Relaxed structures from a DFT study of gaseous Si(CH2Ph)(OMe)3; name: (benzyl)trimethoxysilane

They can include metastable forms and fragments. An ion may have rearranged or come apart. Learned potentials proposed many of the starting structures.

The neutral form of Si(CH2Ph)(OMe)3 (10 C, 16 H, 3 O and 1 Si atoms, singlet), relaxed in ωB97X-D3(BJ):
30
pbc="F F F"
Si -0.491 1.017 -0.73
C 1.576 -0.937 1.175
C 1.607 -2.091 1.959
C 1.37 -3.34 1.381
C 1.106 -3.422 0.012
C 1.076 -2.266 -0.769
C 1.309 -1.006 -0.2
C 1.181 0.25 -1.028
H 1.749 0.038 1.64
H 1.815 -2.013 3.03
H 1.392 -4.245 1.995
H 0.921 -4.395 -0.453
H 0.856 -2.337 -1.838
H 1.968 0.978 -0.775
H 1.277 0.027 -2.101
C -1.949 2.82 -2.053
O -0.734 2.095 -1.934
H -2.158 3.407 -1.141
H -2.798 2.141 -2.234
H -1.858 3.512 -2.904
C -2.099 -0.873 0.36
O -1.698 -0.076 -0.746
H -1.393 -1.704 0.52
H -2.155 -0.272 1.282
H -3.095 -1.287 0.141
C 0.277 2.834 1.088
O -0.557 1.745 0.744
H 0.233 3.635 0.33
H 1.331 2.518 1.196
H -0.06 3.244 2.052

The cation of Si(CH2Ph)(OMe)3 (10 C, 16 H, 3 O and 1 Si atoms, charge +1, doublet), relaxed in ωB97X-D3(BJ):
30
pbc="F F F"
Si 0.657 0.06 0.883
C -2.027 -0.999 -1.067
C -2.719 -0.628 -2.194
C -2.025 -0.444 -3.415
C -0.624 -0.636 -3.498
C 0.079 -1.008 -2.379
C -0.605 -1.228 -1.13
C 0.126 -1.617 0.045
H -2.536 -1.133 -0.11
H -3.799 -0.471 -2.155
H -2.58 -0.142 -4.308
H -0.111 -0.484 -4.45
H 1.162 -1.149 -2.414
H 1.087 -2.114 -0.147
H -0.477 -2.108 0.823
C 1.135 -0.755 3.433
O 1.575 -0.261 2.166
H 0.099 -0.447 3.645
H 1.201 -1.854 3.449
H 1.799 -0.349 4.209
C -0.934 2.027 1.796
O -0.782 0.719 1.231
H -2.006 2.205 1.954
H -0.413 2.101 2.764
H -0.539 2.792 1.109
C 2.705 1.62 -0.031
O 1.523 0.835 -0.231
H 3.302 1.224 0.804
H 2.429 2.664 0.176
H 3.298 1.583 -0.955

The neutral form of Si(CH2Ph)(OMe)2 (9 C, 13 H, 2 O and 1 Si atoms, doublet), relaxed in ωB97X-D3(BJ):
25
pbc="F F F"
Si 0.384 -0.966 1.446
C 1.628 0.879 -1.192
C 1.444 1.149 -2.549
C 0.281 1.784 -2.989
C -0.693 2.151 -2.058
C -0.508 1.878 -0.702
C 0.654 1.239 -0.248
C 0.813 0.863 1.203
H 2.54 0.375 -0.856
H 2.216 0.859 -3.268
H 0.136 1.995 -4.052
H -1.607 2.653 -2.39
H -1.282 2.156 0.02
H 1.839 1.044 1.56
H 0.127 1.439 1.844
C -0.616 -2.263 3.612
O 0 -1.121 3.038
H -1.568 -2.495 3.108
H -0.815 -2.049 4.673
H 0.043 -3.146 3.549
C -1 -1.693 -0.806
O -0.953 -1.397 0.584
H -1.093 -0.769 -1.398
H -1.876 -2.333 -0.994
H -0.094 -2.231 -1.135

The cation of Si(CH2Ph)(OMe)2 (9 C, 13 H, 2 O and 1 Si atoms, charge +1, singlet), relaxed in ωB97X-D3(BJ):
25
pbc="F F F"
Si -0.016 -0.68 1.566
C 1.555 0.794 -1.197
C 1.357 1.039 -2.557
C 0.231 1.746 -2.985
C -0.692 2.219 -2.049
C -0.495 1.975 -0.688
C 0.629 1.261 -0.256
C 0.798 0.921 1.214
H 2.443 0.244 -0.869
H 2.089 0.681 -3.286
H 0.077 1.939 -4.05
H -1.566 2.786 -2.378
H -1.22 2.353 0.041
H 1.857 0.83 1.511
H 0.355 1.678 1.883
C -0.599 -2.357 3.704
O -0.064 -1.179 3.052
H -1.066 -3.025 2.966
H -1.338 -2.02 4.441
H 0.233 -2.863 4.209
C -0.927 -1.664 -0.936
O -0.672 -1.606 0.49
H -1.052 -0.651 -1.338
H -1.841 -2.255 -1.07
H -0.077 -2.164 -1.416

The anion of Si(CH2Ph)(OMe)2 (9 C, 13 H, 2 O and 1 Si atoms, charge -1, singlet), relaxed in ωB97X-D3(BJ):
25
pbc="F F F"
Si -1.031 -1.077 0.849
C 1.026 1.48 -0.62
C 1.853 1.756 -1.709
C 1.345 1.737 -3.013
C -0.004 1.427 -3.204
C -0.829 1.152 -2.11
C -0.341 1.183 -0.79
C -1.199 0.827 0.371
H 1.435 1.471 0.394
H 2.912 1.983 -1.539
H 1.994 1.952 -3.868
H -0.421 1.395 -4.217
H -1.882 0.901 -2.274
H -0.901 1.378 1.278
H -2.262 1.028 0.165
C 1.6 -1.853 0.806
O 0.637 -1.002 1.351
H 2.258 -2.255 1.604
H 2.246 -1.321 0.076
H 1.143 -2.712 0.274
C -1.917 -1.921 3.256
O -1.802 -0.835 2.387
H -2.703 -1.719 4.01
H -0.97 -2.118 3.802
H -2.188 -2.858 2.723
